Relaxed point defects in Nb2O5 (C2/m)

Each is one defect in a periodic cell, named by the atoms that it adds and removes. Nearby atoms may have rearranged, and its site needn't be the most stable one. Unless it was free, the lattice is the bulk crystal's, which may come from another functional.

O in place of one Nb atom (Nb47O121, charge +4, atomic moments summing to 0.9 μB), loosely relaxed in r2SCAN:
168
Lattice="0 11.399 0 -14.3758 5.6995 0.057 4.2553 5.6995 14.4788" pbc="T T T"
O -5.889 7.602 0.027
O -1.768 3.885 0.062
O -12.518 5.518 0.112
O -8.317 5.718 0.063
O -1.79 7.528 0.076
O -12.661 9.416 0.065
O -8.373 9.457 0.068
O -12.634 13.405 0.094
O -8.416 13.364 0.076
O -0.842 1.144 0.2
O -1.433 12.17 1.26
O -3.86 11.369 1.634
O -3.875 3.376 1.865
Nb -5.691 3.692 1.901
Nb -1.899 3.867 1.89
Nb -8.299 5.738 1.926
Nb -1.947 7.455 1.928
Nb -5.676 7.739 1.901
O -3.846 8.096 1.906
O -10.487 9.139 1.943
Nb -12.51 9.433 1.927
Nb -5.574 11.415 1.869
O -6.171 5.718 2.039
O -10.287 5.76 1.963
Nb -8.675 9.519 1.95
O -12.094 11.364 2.046
Nb -12.529 13.147 1.979
Nb -8.733 13.376 1.953
O -10.553 13.778 1.972
O -13.292 15.364 2.05
Nb -12.125 17.139 1.996
O -12.774 7.449 2.101
O -7.904 7.633 2.131
O -6.34 9.567 2.076
O -8.509 11.437 2.07
O -6.347 13.268 2.067
O -7.943 15.213 2.128
O -2.444 5.684 2.165
O -1.697 13.085 2.174
O -0.027 4.014 2.258
O -0.05 7.252 2.267
O -1.18 9.657 2.272
O -0.101 9.981 2.851
O -2.204 3.649 4.03
O -8.476 5.711 4.011
O -5.614 7.567 3.994
O -2.201 7.712 4.049
O -12.297 9.43 4.033
O -8.51 9.49 4.014
O -5.596 11.409 3.979
O -8.514 13.324 4.005
O -12.334 13.461 4.026
O -5.633 15.238 3.99
O -12.315 16.938 4.009
O -2.369 11.327 4.142
Nb -1.951 3.769 5.799
Nb -5.802 7.595 5.788
Nb -1.959 7.601 5.822
Nb -12.484 9.456 5.824
Nb -8.622 9.496 5.826
Nb -5.81 11.4 5.761
Nb -2.005 11.38 5.823
Nb -12.491 13.338 5.833
Nb -8.625 13.298 5.817
Nb -5.801 15.202 5.786
Nb -12.518 17.082 5.845
Nb -8.631 17.099 5.818
O -0.035 3.813 5.907
O -0.033 7.583 5.922
O -6.339 9.498 5.94
O -0.019 11.386 5.872
O -6.343 13.301 5.938
O -6.336 5.699 5.973
O -10.407 9.508 6.095
O -10.413 13.281 6.073
O -10.415 17.099 6.064
O -8.056 7.6 6.216
O -8.045 11.398 6.188
O -8.062 15.196 6.213
O -1.985 5.691 6.391
O -4.027 7.598 6.42
O -12.304 11.401 6.379
O -12.302 15.204 6.435
O -4.025 15.193 6.409
O -12.312 18.975 6.377
O -1.957 9.471 6.483
O -4.051 11.396 6.461
O -1.957 13.307 6.464
O 2.158 3.784 8.078
O -6.124 7.601 8.114
O 2.154 7.609 8.066
O -8.183 9.501 8.096
O -6.131 11.403 8.116
O -8.19 13.295 8.071
O -6.122 15.19 8.108
O -8.186 17.089 8.074
O 2.17 11.398 8.157
O -2.095 7.589 8.311
O -2.098 15.195 8.309
O 0.259 5.689 8.407
O 0.259 9.507 8.45
O -2.106 11.394 8.36
O 0.263 13.285 8.438
Nb 2.365 5.697 8.474
O -3.82 9.494 8.564
O -10.12 11.4 8.575
O -3.815 13.296 8.56
O -10.113 15.191 8.607
O -3.816 17.095 8.56
O -10.117 18.998 8.601
Nb -1.523 5.691 8.702
Nb -4.345 7.595 8.747
Nb -1.529 9.493 8.705
Nb 2.332 9.492 8.67
Nb -8.154 11.398 8.714
Nb -4.337 11.396 8.729
Nb -1.526 13.294 8.694
Nb 2.331 13.304 8.692
Nb -8.192 15.195 8.702
Nb -4.34 15.196 8.744
Nb -8.196 18.984 8.716
O 2.121 5.757 10.361
O -4.472 7.61 10.542
O 2.159 9.361 10.482
O -1.673 9.488 10.514
O -7.91 11.422 10.463
O -4.457 11.401 10.533
O -1.662 13.307 10.505
O 2.177 13.449 10.497
O -7.904 15.193 10.463
O -4.473 15.187 10.539
O -1.65 17.095 10.502
O -7.918 18.917 10.466
Nb 2.319 5.759 12.231
O -8.025 9.472 12.29
O -10.131 11.389 12.308
O -10.155 15.061 12.265
O -10.148 19.126 12.299
O -2.101 7.604 12.44
O -2.046 11.403 12.446
O -8.036 13.238 12.425
O -2.093 15.188 12.438
O 0.304 9.434 12.513
O -3.824 9.503 12.474
Nb 2.345 9.582 12.517
O 2.269 11.428 12.51
O -3.826 13.3 12.472
O 0.314 13.356 12.5
O -8.214 17.075 12.467
O -3.851 17.1 12.47
Nb -1.521 9.487 12.576
Nb -4.371 11.403 12.598
Nb -1.505 13.307 12.564
Nb 2.374 13.454 12.582
Nb -8.264 15.089 12.58
Nb -4.397 15.202 12.649
Nb -1.54 17.092 12.611
O 0.281 17.089 12.557
Nb -8.244 18.94 12.641
Nb -4.387 18.995 12.647
Nb -8.249 11.287 12.671
O -6.159 11.387 12.734
O -6.205 15.241 12.716
O -6.199 18.945 12.712
O 2.196 7.51 12.903
O 2.236 15.344 12.892
O -1.683 9.521 14.496
O -1.831 17.105 14.467

O in place of one Nb atom (Nb47O121, charge -2, atomic moments summing to 0.9 μB), loosely relaxed in r2SCAN:
168
Lattice="0 11.399 0 -14.3758 5.6995 0.057 4.2553 5.6995 14.4788" pbc="T T T"
O -6.066 3.834 0.048
O -8.319 5.701 0.047
O -6.065 7.562 0.048
O -8.315 9.47 0.084
O -8.319 13.332 0.085
O -3.947 11.391 1.723
O -3.96 3.823 1.837
O -3.958 7.568 1.835
Nb -1.874 3.79 1.903
O -10.408 5.676 1.918
Nb -8.604 5.696 1.908
Nb -1.875 7.592 1.903
Nb -12.501 9.504 1.928
O -10.397 9.51 1.949
Nb -5.744 11.396 1.89
Nb -1.878 11.392 1.875
Nb -12.507 13.289 1.923
O -10.403 13.279 1.947
Nb -5.756 3.801 1.957
Nb -5.756 7.591 1.956
Nb -8.6 9.497 2.023
Nb -8.605 13.295 2.02
Nb -12.523 17.1 1.958
O -6.332 5.696 2.135
O -12.24 7.596 2.076
O -6.268 9.492 2.088
O -2.084 9.497 2.148
O -8.037 11.398 2.102
O -6.273 13.302 2.086
O -2.096 13.289 2.146
O -12.267 15.19 2.053
O -2.05 5.693 2.176
O -8.062 7.579 2.153
O -12.266 11.392 2.16
O -8.073 15.217 2.175
O 0 3.765 2.277
O -0.002 7.607 2.284
O -0.017 11.404 2.311
O -5.739 7.563 4.033
O -8.429 9.495 4.033
O -5.597 11.402 3.97
O -8.435 13.296 4.033
O -5.737 15.227 4.033
O -2.263 3.782 4.089
O -2.269 7.608 4.089
O -12.286 9.476 4.073
O -2.287 11.395 4.076
O -12.281 13.317 4.068
O -12.305 17.08 4.06
O -8.702 5.87 4.178
O -9.757 16.608 4.686
Nb -1.972 3.788 5.843
Nb -5.88 7.561 5.848
Nb -1.975 7.605 5.841
Nb -5.784 11.398 5.772
Nb -1.955 11.397 5.82
Nb -12.455 13.297 5.848
Nb -5.879 15.232 5.846
Nb -12.468 17.098 5.849
O -10.228 17.216 5.841
O -0.04 3.793 5.934
O -0.04 7.6 5.928
Nb -8.566 9.437 5.879
Nb -12.453 9.497 5.853
O -0.024 11.401 5.883
Nb -8.566 13.35 5.879
O -6.266 9.538 5.975
O -6.272 13.259 5.979
O -10.373 9.483 6.111
O -10.373 13.311 6.108
O -6.048 5.697 6.178
O -8.003 11.395 6.203
O -7.922 7.661 6.325
O -7.935 15.142 6.302
O -12.287 11.398 6.404
O -12.259 15.206 6.386
O -12.272 18.989 6.399
O -1.989 5.697 6.464
O -4.023 7.673 6.469
O -1.939 9.511 6.47
O -3.994 11.398 6.457
O -1.942 13.283 6.472
O -4.024 15.121 6.467
O 2.253 11.398 8.046
O 2.167 3.796 8.126
O 2.164 7.604 8.121
O -8.176 9.548 8.077
O -6.084 11.398 8.134
O -8.172 13.249 8.074
O -6.066 7.703 8.189
O -6.07 15.091 8.182
O -2.04 7.605 8.334
O -2.049 11.398 8.343
O -2.044 15.191 8.336
O 0.259 5.699 8.386
O 0.289 9.547 8.403
O 0.285 13.253 8.407
O -7.968 17.097 8.424
O -3.744 9.516 8.608
Nb 2.38 9.498 8.64
O -3.747 13.281 8.611
Nb 2.376 13.297 8.644
O -10.079 15.207 8.56
O -3.786 17.098 8.577
O -10.082 18.988 8.57
Nb -1.506 5.699 8.703
Nb 2.355 5.7 8.66
Nb -4.294 7.611 8.749
Nb -1.484 9.507 8.724
O -10.105 11.403 8.684
Nb -8.169 11.398 8.726
Nb -4.313 11.398 8.734
Nb -1.487 13.289 8.726
Nb -8.161 15.214 8.668
Nb -4.296 15.186 8.748
Nb -8.163 18.98 8.668
O 2.082 5.699 10.437
O 2.169 9.514 10.428
O 2.16 13.279 10.431
O -7.89 15.03 10.436
O -7.884 19.167 10.436
O -1.578 9.493 10.535
O -7.832 11.393 10.479
O -4.472 11.397 10.542
O -1.578 13.3 10.537
O -1.591 17.097 10.522
O -4.382 7.605 10.556
O -4.388 15.196 10.554
O -10.122 11.394 12.171
O -8.021 17.098 12.214
O -10.119 18.991 12.244
O -10.118 15.202 12.252
O 2.133 7.594 12.386
O -2.076 11.397 12.423
O 2.119 11.394 12.392
O -8.035 13.3 12.44
O 2.131 15.193 12.386
Nb 2.389 5.68 12.538
O -2.058 7.603 12.452
O -3.835 9.504 12.463
O -3.834 13.293 12.459
O -2.056 15.192 12.452
O -3.82 17.098 12.471
O -8.036 20.9 12.456
Nb -1.522 9.504 12.638
Nb 2.381 9.483 12.551
Nb -8.264 11.414 12.63
Nb -4.385 11.398 12.616
Nb -1.521 13.29 12.639
Nb 2.381 13.278 12.552
Nb -8.223 15.222 12.567
Nb -1.51 17.097 12.6
Nb -8.225 19 12.564
O 0.28 9.497 12.653
O 0.281 13.299 12.658
O -6.156 15.217 12.738
Nb -4.352 15.201 12.691
O 0.289 17.098 12.672
O -6.158 18.971 12.737
Nb -4.353 18.995 12.689
O -6.175 11.396 12.772
O 2.53 9.499 14.482
O -8.492 11.412 14.521
O 2.536 13.29 14.483
O -8.382 15.273 14.493
O -1.834 17.099 14.49
O 2.598 17.093 14.463
O -8.391 18.906 14.489

O in place of one Nb atom (Nb47O121, charge -4, atomic moments summing to 0.9 μB), loosely relaxed in r2SCAN:
168
Lattice="0 11.399 0 -14.3758 5.6995 0.057 4.2553 5.6995 14.4788" pbc="T T T"
O -8.31 9.55 0.045
O -8.31 13.244 0.045
O -8.32 5.697 0.086
O -3.903 11.402 1.704
O -3.952 3.797 1.784
O -3.953 7.598 1.784
Nb -5.758 3.796 1.908
Nb -1.88 3.792 1.89
Nb -5.758 7.598 1.908
Nb -1.879 7.588 1.89
O -10.394 9.469 1.908
Nb -12.496 9.56 1.911
Nb -5.692 11.397 1.881
Nb -1.782 11.388 1.89
Nb -12.497 13.303 1.913
O -10.394 13.329 1.91
Nb -12.389 17.133 1.918
O -10.43 5.697 1.952
O -12.321 7.64 2.033
Nb -8.588 9.496 1.98
Nb -8.587 13.299 1.98
O -12.323 15.18 2.026
O -2.034 1.899 2.14
O -6.288 5.697 2.071
O -8.015 7.631 2.064
O -6.241 9.505 2.073
O -2.044 9.491 2.141
O -8.017 11.398 2.11
O -6.242 13.288 2.073
O -8.014 15.164 2.064
O -2.098 5.696 2.162
O -12.183 11.41 2.212
O 0.002 3.868 2.256
Nb -8.574 5.697 2.315
O 0.001 7.538 2.261
O 0.032 11.393 2.314
O -5.714 7.56 3.995
O -8.455 9.495 4.018
O -5.571 11.399 3.961
O -8.453 13.304 4.018
O -5.713 15.234 3.995
O -12.308 17.098 4.037
O -2.287 3.781 4.064
O -8.442 5.698 4.056
O -2.289 7.61 4.065
O -12.292 9.455 4.059
O -2.277 11.396 4.055
O -12.291 13.353 4.06
Nb -1.981 3.792 5.819
Nb -5.898 7.559 5.804
Nb -1.982 7.601 5.818
Nb -12.456 9.493 5.843
Nb -5.776 11.399 5.766
Nb -1.954 11.396 5.805
Nb -12.457 13.305 5.843
Nb -5.897 15.238 5.804
Nb -12.465 17.099 5.823
O -0.066 3.825 5.892
O -0.066 7.566 5.891
Nb -8.57 9.442 5.858
O -6.281 9.541 5.94
O -0.051 11.397 5.886
O -6.279 13.258 5.944
Nb -8.571 13.357 5.859
O -10.434 17.094 5.866
O -10.387 9.461 6.103
O -10.387 13.335 6.102
O -6.041 5.699 6.171
O -8.026 11.4 6.189
O -7.927 7.67 6.299
O -7.928 15.131 6.297
O -2.028 5.697 6.441
O -4.051 7.675 6.443
O -1.96 9.502 6.447
O -12.299 11.398 6.394
O -4 11.397 6.434
O -1.961 13.291 6.448
O -4.05 15.122 6.442
O -12.374 15.181 6.411
O -12.369 19.014 6.41
O -9.532 17.097 6.779
O 2.15 3.797 8.123
O 2.15 7.598 8.123
O -8.182 9.554 8.061
O -6.098 11.399 8.122
O 2.234 11.398 8.06
O -8.182 13.247 8.061
O -6.088 7.721 8.162
O -6.089 15.079 8.163
O -2.059 7.6 8.302
O -2.069 11.397 8.322
O -2.059 15.194 8.303
O 0.244 5.699 8.362
O 0.258 9.537 8.404
O 0.258 13.261 8.404
O -3.765 9.511 8.588
Nb 2.349 9.495 8.641
O -3.766 13.285 8.588
Nb 2.35 13.299 8.64
O -10.107 15.175 8.642
O -7.874 17.101 8.605
O -3.806 17.097 8.555
O -10.105 19.02 8.638
Nb -1.523 5.697 8.677
Nb 2.346 5.697 8.655
Nb -4.321 7.612 8.714
Nb -1.518 9.502 8.689
O -10.116 11.399 8.672
Nb -8.17 11.401 8.708
Nb -1.518 13.291 8.69
Nb -8.178 15.213 8.666
Nb -4.321 15.184 8.714
Nb -8.175 18.989 8.667
Nb -4.333 11.398 8.775
O 2.075 5.696 10.43
O 2.114 9.517 10.427
O 2.115 13.273 10.426
O -7.881 14.969 10.421
O -7.879 19.24 10.42
O -4.42 7.599 10.522
O -1.614 9.491 10.501
O -7.836 11.403 10.465
O -1.614 13.297 10.501
O -4.419 15.196 10.522
O -1.592 17.094 10.491
O -4.491 11.397 10.55
O -10.105 11.394 12.135
O -8.027 17.108 12.114
O -10.125 15.222 12.212
O -10.124 18.968 12.211
O -2.054 7.593 12.406
O 2.148 7.592 12.389
O -2.082 11.395 12.415
O 2.119 11.393 12.402
O -2.053 15.197 12.407
O 2.146 15.192 12.387
O -3.812 17.095 12.411
Nb 2.439 5.682 12.539
O -3.83 9.482 12.462
Nb 2.375 9.482 12.54
O -8.072 13.325 12.462
O -3.832 13.309 12.463
Nb 2.378 13.283 12.539
O -8.077 20.891 12.467
Nb -1.533 9.495 12.592
O 0.274 9.496 12.603
Nb -8.209 11.435 12.632
Nb -1.531 13.295 12.593
O 0.275 13.297 12.604
Nb -8.232 15.258 12.551
Nb -1.497 17.095 12.587
O 0.302 17.096 12.642
Nb -8.229 19.007 12.559
O -6.168 15.218 12.726
Nb -4.357 15.199 12.655
O -6.168 18.972 12.726
Nb -4.356 18.99 12.655
O -6.201 11.392 12.785
Nb -4.355 11.395 12.798
O -1.784 9.49 14.48
O 2.546 9.498 14.466
O -8.509 11.413 14.505
O -1.785 13.3 14.481
O 2.549 13.291 14.466
O -8.405 15.373 14.47
O -1.806 17.095 14.47
O 2.652 17.091 14.456
O -8.407 18.849 14.474

Nb in place of one O atom (Nb49O119, charge +1), loosely relaxed in r2SCAN:
168
Lattice="0 11.399 0 -14.3758 5.6995 0.057 4.2553 5.6995 14.4788" pbc="T T T"
O -12.633 5.698 0.055
O -8.303 5.704 0.057
O -8.293 9.432 0.104
O -12.745 9.528 0.067
O -12.745 13.272 0.067
O -8.292 13.365 0.105
Nb -5.722 3.703 1.74
O -3.931 3.718 1.7
Nb -5.721 7.694 1.74
O -3.93 7.678 1.701
O -3.952 11.4 1.758
Nb -1.85 3.8 1.874
Nb -8.615 5.698 1.939
Nb -1.849 7.593 1.873
O -10.4 9.455 1.933
Nb -5.744 11.398 1.855
Nb -1.87 11.396 1.877
O -10.4 13.338 1.935
O -6.19 5.699 1.951
Nb -12.52 9.514 1.983
Nb -8.614 9.486 2.014
Nb -12.52 13.294 1.983
Nb -8.614 13.308 2.016
Nb -12.499 17.104 1.981
O -2.149 5.698 2.106
O -12.27 7.611 2.101
O -6.286 9.517 2.104
O -12.186 11.399 2.122
O -8.084 11.398 2.117
O -6.287 13.279 2.105
O -12.268 15.187 2.102
O -2.044 1.905 2.154
O -10.403 5.699 2.179
O -8.002 7.572 2.231
O -2.045 9.491 2.151
O -0.009 11.397 2.241
O -8.005 15.224 2.227
O -0.004 3.859 2.362
O -0.004 7.538 2.363
Nb -6.557 5.7 4.031
O -5.683 7.53 3.955
O -5.649 11.398 3.982
O -5.685 15.269 3.954
O -2.319 3.824 4.051
O -2.316 7.576 4.051
O -12.247 9.501 4.097
O -8.503 9.501 4.074
O -2.262 11.398 4.056
O -12.247 13.296 4.097
O -8.501 13.3 4.074
O -12.445 17.098 4.069
O -10.359 17.097 5.726
Nb -1.968 3.809 5.786
Nb -1.967 7.59 5.786
Nb -5.8 11.399 5.772
Nb -1.945 11.398 5.798
O -0.059 3.788 5.884
Nb -5.824 7.622 5.919
O -0.058 7.61 5.886
Nb -12.493 9.499 5.866
Nb -8.639 9.513 5.89
O -6.341 9.509 5.945
Nb -12.493 13.3 5.866
Nb -8.638 13.286 5.89
O -6.339 13.289 5.946
Nb -5.825 15.178 5.918
Nb -12.463 17.099 5.852
O -0.054 11.397 5.963
Nb -8.562 17.099 5.987
O -10.408 9.534 6.162
O -8.046 11.4 6.243
O -10.407 13.265 6.162
O -6.318 5.701 6.255
O -8.091 7.618 6.308
O -8.09 15.181 6.307
O -1.976 5.7 6.439
O -4.024 7.562 6.408
O -2 9.489 6.428
O -12.324 11.399 6.412
O -4.029 11.399 6.411
O -2 13.309 6.427
O -12.269 15.201 6.397
O -4.025 15.239 6.408
O -12.268 18.996 6.396
O 2.16 3.795 8.126
O 2.161 7.605 8.127
O -6.088 7.675 8.132
O -8.143 9.51 8.11
O -6.104 11.4 8.106
O 2.248 11.4 8.08
O -8.144 13.289 8.11
O -6.089 15.125 8.133
O -8.119 17.099 8.149
O -2.096 7.6 8.306
O -2.088 11.399 8.279
O -2.096 15.198 8.306
O 0.255 5.702 8.397
O 0.27 9.525 8.365
O 0.27 13.276 8.363
O -3.8 9.501 8.557
Nb -1.506 9.502 8.622
O -10.08 11.4 8.646
O -3.8 13.298 8.558
Nb -1.506 13.295 8.622
O -3.826 17.1 8.576
Nb -1.517 5.699 8.671
Nb 2.355 5.699 8.659
Nb 2.357 9.5 8.658
Nb -8.165 11.399 8.746
Nb -4.33 11.4 8.737
Nb 2.357 13.298 8.658
O -10.068 15.201 8.652
O -10.068 19.002 8.655
Nb -4.307 7.608 8.795
Nb -8.167 15.176 8.766
Nb -4.307 15.193 8.794
Nb -8.167 19.022 8.766
O 2.12 5.699 10.429
O -1.636 9.5 10.441
O 2.117 9.525 10.427
O -1.634 13.293 10.441
O 2.115 13.275 10.427
O -7.823 11.4 10.479
O -4.468 11.4 10.526
O -7.805 15.173 10.494
O -1.657 17.097 10.479
O -7.803 19.023 10.493
O -4.483 7.599 10.569
O -4.483 15.202 10.568
O -10.116 11.401 12.218
O -10.11 15.217 12.176
O -10.11 18.98 12.174
O -2.087 7.595 12.379
O 2.139 7.604 12.385
O -3.842 9.505 12.431
O -2.05 11.399 12.396
O 2.116 11.398 12.427
O -8.061 13.307 12.4
O -3.842 13.295 12.429
O -2.087 15.203 12.379
O 2.141 15.193 12.387
O -8.031 17.099 12.371
O -8.063 20.891 12.398
Nb 2.393 5.694 12.543
Nb -1.509 9.494 12.474
Nb 2.412 9.494 12.547
Nb -1.509 13.305 12.474
Nb 2.412 13.291 12.547
O -3.87 17.099 12.502
O 0.278 9.485 12.583
Nb -8.241 11.401 12.647
Nb -4.372 11.4 12.649
O 0.278 13.317 12.584
Nb -1.526 17.099 12.557
O 0.266 17.1 12.592
O -6.172 11.398 12.746
Nb -8.248 15.206 12.665
Nb -4.374 15.192 12.721
Nb -8.248 18.995 12.664
Nb -4.374 19.007 12.722
O -6.175 15.189 12.815
O -6.175 19.009 12.815
O -1.834 9.447 14.407
O -1.833 13.348 14.407
O 2.624 9.487 14.468
O 2.625 13.307 14.468
O -1.824 17.097 14.467
O 2.535 17.099 14.461

Nb in place of one O atom (Nb49O119, charge +3), loosely relaxed in r2SCAN:
168
Lattice="0 11.399 0 -14.3758 5.6995 0.057 4.2553 5.6995 14.4788" pbc="T T T"
O -1.645 3.819 0.017
O -8.207 5.697 0.089
O -1.766 7.925 0.09
O -12.703 9.544 0.058
O -8.318 9.503 0.074
O -8.252 13.266 0.08
O -12.737 13.391 0.07
O -3.902 3.872 1.798
O -10.367 5.837 1.803
Nb -5.83 11.469 1.815
Nb -1.756 11.509 1.782
Nb -5.712 3.854 1.874
Nb -1.832 3.865 1.857
Nb -5.748 7.654 1.865
O -3.936 7.872 1.857
O -10.41 9.576 1.94
O -10.411 13.293 1.888
Nb -12.429 17.176 1.928
Nb -8.577 5.741 1.975
O -1.989 5.843 2.042
Nb -1.898 7.675 1.962
Nb -8.604 9.526 1.963
O -6.283 9.53 2.021
Nb -12.503 9.605 1.973
Nb -8.622 13.348 1.962
Nb -12.54 13.427 1.977
O -1.974 1.919 2.117
O -6.232 5.73 2.128
O -8.01 7.632 2.142
O -12.339 7.66 2.118
O -7.955 11.422 2.114
O -12.358 11.493 2.123
O -8.047 15.22 2.127
O -3.908 11.437 2.189
O -6.238 13.329 2.151
O -12.128 15.269 2.151
O -0.051 7.925 2.348
O 0.029 11.319 2.289
O -0.012 3.886 2.355
O -2.2 9.748 2.796
O -2.284 3.851 4.028
O -8.534 5.691 4.036
O -5.641 7.673 4.016
O -8.499 9.516 4.046
Nb -3.56 10.47 3.991
O -5.583 11.109 4.001
O -8.507 13.244 4.03
O -5.632 15.187 3.994
O -12.079 17.161 4.037
O -2.402 7.596 4.124
O -12.255 9.537 4.093
O -12.259 13.318 4.083
O -0.006 11.306 5.486
Nb -1.967 3.758 5.773
Nb -5.813 7.561 5.808
Nb -8.628 13.268 5.844
Nb -5.794 15.164 5.777
Nb -12.404 17.096 5.79
O -0.061 3.794 5.895
O -6.32 5.667 5.943
Nb -1.947 7.538 5.855
O -0.051 7.501 5.861
Nb -12.493 9.487 5.862
Nb -8.643 9.452 5.856
Nb -5.867 11.329 5.863
Nb -1.823 11.348 5.867
O -6.284 13.224 5.879
Nb -12.481 13.295 5.856
Nb -8.601 17.056 5.854
O -6.387 9.448 6.038
O -3.98 11.132 6.073
O -10.396 13.293 6.132
O -8.06 7.557 6.22
O -10.414 9.437 6.154
O -8.071 11.364 6.238
O -8.016 15.154 6.191
O -10.371 17.033 6.18
O -4.045 7.602 6.449
O -12.282 11.382 6.427
O -2.003 13.267 6.388
O -12.338 15.193 6.386
O -4.027 15.161 6.416
O -12.345 18.966 6.385
O -2.014 5.647 6.47
O -1.918 9.422 6.479
O -6.13 7.558 8.127
O 2.141 7.599 8.101
O -8.171 9.474 8.104
O -6.057 11.358 8.052
O 2.144 11.376 8.1
O -8.129 13.269 8.06
O -6.111 15.144 8.091
O -8.147 17.06 8.081
O 2.147 3.775 8.158
O -2.149 11.353 8.206
O -2.098 7.552 8.312
O -2.11 15.146 8.306
O 0.242 5.664 8.405
O 0.242 9.489 8.415
O 0.229 13.231 8.386
O -3.833 13.233 8.509
Nb -1.533 5.645 8.646
Nb 2.346 5.699 8.619
O -3.826 9.464 8.576
O -10.091 11.393 8.64
O -10.097 15.154 8.627
O -3.843 17.057 8.557
O -10.113 18.951 8.623
Nb -1.533 9.45 8.689
Nb 2.342 9.502 8.656
Nb -8.185 11.38 8.711
Nb -1.548 13.258 8.663
Nb 2.319 13.269 8.695
Nb -8.179 15.175 8.725
Nb -4.344 15.155 8.741
Nb -8.208 18.97 8.734
Nb -4.362 7.552 8.769
Nb -4.325 11.35 8.822
O 2.13 5.813 10.411
O -7.803 11.426 10.441
O -1.687 9.505 10.492
O 2.128 9.538 10.451
O -1.688 13.243 10.468
O 2.139 13.219 10.474
O -4.461 15.148 10.533
O -7.842 15.21 10.459
O -1.705 17.053 10.462
O -7.878 18.985 10.471
O -4.494 7.563 10.559
O -4.547 11.388 10.578
O -10.108 11.404 12.211
O -10.118 15.24 12.185
O -8.026 9.526 12.332
O 2.08 15.236 12.32
O -10.139 19.053 12.273
Nb 2.406 5.734 12.431
O -2.077 7.599 12.401
O -2.084 11.39 12.406
O -8.065 13.326 12.372
O -2.06 15.2 12.445
O -8.064 17.136 12.395
O -3.858 9.496 12.471
Nb 2.401 9.551 12.515
O -3.839 13.297 12.47
O 0.271 13.306 12.55
O -3.829 17.092 12.475
Nb -1.508 17.112 12.462
O 0.273 17.157 12.457
O 2.163 7.628 12.581
Nb -1.512 9.506 12.57
O 0.282 9.528 12.552
Nb -8.208 11.432 12.622
O 2.153 11.453 12.644
Nb -1.52 13.296 12.556
Nb 2.382 13.372 12.613
Nb -8.247 15.242 12.644
Nb -4.359 11.402 12.723
Nb -4.377 15.202 12.661
Nb -8.251 19.044 12.653
Nb -4.381 19.002 12.686
O -6.176 15.22 12.751
O -6.178 19.009 12.823
O -6.162 11.427 12.853
O 2.444 16.933 14.448
O -1.77 9.478 14.487
O -8.455 11.413 14.513
O -1.747 13.246 14.478
O -1.559 17.149 14.477
